Relaxed point defects in WAg2Te4 (I-42m)

Each is one defect in a periodic cell, named by the atoms that it adds and removes. Nearby atoms may have rearranged, and its site needn't be the most stable one. Unless it was free, the lattice is the bulk crystal's, which may come from another functional.

One interstitial H atom (Ag16HTe32W8, charge +1), loosely relaxed in r2SCAN+rVV10:
57
Lattice="-12.2555 0 0 0 -12.2555 0 -6.1278 -6.1278 11.623" pbc="T T T"
Ag -6.102 -9.209 0.014
W -6.136 -6.14 0.014
Ag -3.05 -6.08 0.022
Ag -0.016 -3.093 0.007
W -12.241 -0.045 0.007
W -6.115 -0.007 0.001
Ag -3.047 -0.023 0.001
H -1.752 -9.002 0.822
Te -10.922 -4.834 1.646
Te -10.837 -10.877 1.661
Te -4.699 -10.876 1.668
Te -7.526 -7.563 1.67
Te -1.45 -7.537 1.728
Te -4.741 -4.724 1.673
Te -7.519 -1.407 1.66
Te -1.396 -1.432 1.669
Te -10.583 -13.935 4.128
Te -10.578 -7.82 4.148
Te -4.476 -13.909 4.16
Te -13.909 -10.592 4.172
Te -7.772 -10.616 4.169
Te -4.478 -7.776 4.177
Te -13.926 -4.471 4.156
Te -7.777 -4.488 4.159
W -15.312 -15.312 5.812
Ag -15.318 -12.261 5.814
Ag -9.192 -12.285 5.803
W -15.307 -9.184 5.825
Ag -12.238 -9.197 5.827
W -9.177 -9.219 5.818
Ag -6.113 -9.213 5.824
Ag -9.182 -6.157 5.808
Ag -15.311 -6.132 5.831
Ag -12.24 -3.076 5.792
W -9.191 -3.091 5.8
Ag -6.117 -3.078 5.819
Te -13.883 -13.917 7.453
Te -7.798 -13.948 7.467
Te -10.584 -10.63 7.47
Te -4.444 -10.601 7.481
Te -13.891 -7.789 7.48
Te -7.775 -7.813 7.474
Te -10.6 -4.5 7.452
Te -4.443 -4.456 7.49
Te -7.516 -17.055 9.916
Te -17.018 -13.671 9.907
Te -7.545 -10.846 9.925
Te -13.639 -16.975 9.96
Te -10.829 -13.654 10
Te -13.679 -10.875 9.971
Te -16.954 -7.574 9.996
Te -10.852 -7.546 9.974
Ag -18.318 -15.405 11.53
W -6.141 -12.271 11.537
Ag -15.297 -18.378 11.619
Ag -15.324 -12.336 11.609
Ag -12.273 -9.207 11.621

One interstitial H atom (Ag16HTe32W8, charge -1), loosely relaxed in r2SCAN+rVV10:
57
Lattice="-12.2555 0 0 0 -12.2555 0 -6.1278 -6.1278 11.623" pbc="T T T"
W -12.223 -12.218 0.004
Ag -3.032 -12.249 0.009
Ag -6.136 -9.228 0.002
Ag -9.303 -6.195 0.009
W -6.185 -6.167 0.005
Ag -6.141 -3.101 0.018
Ag -9.163 -0.007 0.001
W -6.107 -0.026 0.012
W -12.324 -6.082 0.248
H -1.187 -4.972 0.919
Te -10.798 -10.807 1.634
Te -7.585 -7.595 1.64
Te -4.738 -4.796 1.647
Te -1.348 -1.4 1.647
Te -4.71 -10.866 1.668
Te -1.482 -7.641 1.735
Te -7.519 -1.418 1.675
Te -10.774 -4.67 1.751
Te -4.463 -13.925 4.143
Te -10.607 -13.897 4.171
Te -13.92 -10.601 4.175
Te -7.806 -10.584 4.178
Te -10.614 -7.779 4.189
Te -4.484 -7.785 4.169
Te -13.913 -4.471 4.178
Te -7.795 -4.463 4.172
Ag -12.259 -15.307 5.836
W -9.197 -15.314 5.824
Ag -6.126 -15.314 5.816
Ag -9.203 -12.254 5.834
Ag -3.074 -12.267 5.818
Ag -12.254 -9.213 5.843
W -9.202 -9.188 5.842
Ag -6.135 -9.183 5.829
W -3.072 -9.197 5.824
Ag -15.326 -6.135 5.83
Ag -9.18 -6.135 5.838
W -3.067 -3.069 5.819
Te -13.939 -13.927 7.493
Te -7.782 -13.914 7.472
Te -10.588 -10.599 7.51
Te -4.48 -10.61 7.468
Te -13.92 -7.805 7.489
Te -7.791 -7.799 7.506
Te -10.589 -4.47 7.484
Te -4.467 -4.462 7.483
Te -13.629 -17.021 9.946
Te -10.922 -13.67 9.943
Te -17.149 -13.496 9.866
Te -7.526 -10.875 9.853
Te -7.516 -16.932 9.994
Te -13.738 -10.864 10.012
Te -10.824 -7.569 10.01
Te -16.972 -7.49 9.951
Ag -9.218 -12.277 11.531
Ag -6.123 -9.189 11.54
Ag -18.328 -15.229 11.618

One interstitial H atom (Ag16HTe32W8, atomic moments summing to 0.7 μB), loosely relaxed in r2SCAN+rVV10:
57
Lattice="-12.2555 0 0 0 -12.2555 0 -6.1278 -6.1278 11.623" pbc="T T T"
Ag -3.039 -12.253 0.023
W -12.233 -12.225 0.002
Ag -6.143 -9.221 0
W -6.178 -6.155 0.002
Ag -6.14 -3.094 0.03
Ag -9.169 0 0.001
W -6.114 -0.021 0.015
W -12.314 -6.092 0.221
H -1.218 -4.942 0.823
Te -10.812 -10.807 1.633
Te -7.588 -7.578 1.636
Te -4.719 -10.859 1.669
Te -1.449 -7.652 1.736
Te -4.74 -4.79 1.662
Te -10.762 -4.702 1.745
Te -7.528 -1.411 1.677
Te -1.351 -1.407 1.658
Te -4.465 -13.921 4.149
Te -10.611 -13.902 4.171
Te -13.925 -10.595 4.175
Te -7.806 -10.581 4.171
Te -10.608 -7.784 4.175
Te -4.483 -7.782 4.17
Te -13.916 -4.473 4.192
Te -7.797 -4.46 4.17
Ag -12.261 -15.305 5.843
W -9.201 -15.311 5.822
Ag -6.126 -15.316 5.814
W -3.073 -15.32 5.829
Ag -9.2 -12.25 5.829
Ag -3.071 -12.266 5.82
Ag -12.262 -9.193 5.832
W -9.202 -9.186 5.834
Ag -6.137 -9.187 5.829
W -3.076 -9.192 5.824
Ag -15.332 -6.135 5.842
Ag -9.195 -6.127 5.826
Te -13.935 -13.918 7.498
Te -7.782 -13.915 7.473
Te -10.604 -10.598 7.49
Te -4.476 -10.608 7.473
Te -13.925 -7.805 7.494
Te -7.79 -7.782 7.488
Te -10.589 -4.466 7.486
Te -4.477 -4.465 7.489
Te -13.633 -17.019 9.945
Te -10.92 -13.67 9.939
Te -17.134 -13.516 9.854
Te -7.491 -10.907 9.927
Te -16.97 -7.487 9.945
Te -7.529 -16.945 9.991
Te -13.721 -10.853 10.003
Te -10.829 -7.564 10.011
Ag -18.329 -15.239 11.593
Ag -15.421 -12.323 11.6
Ag -9.227 -12.343 11.6
Ag -18.306 -9.179 11.601
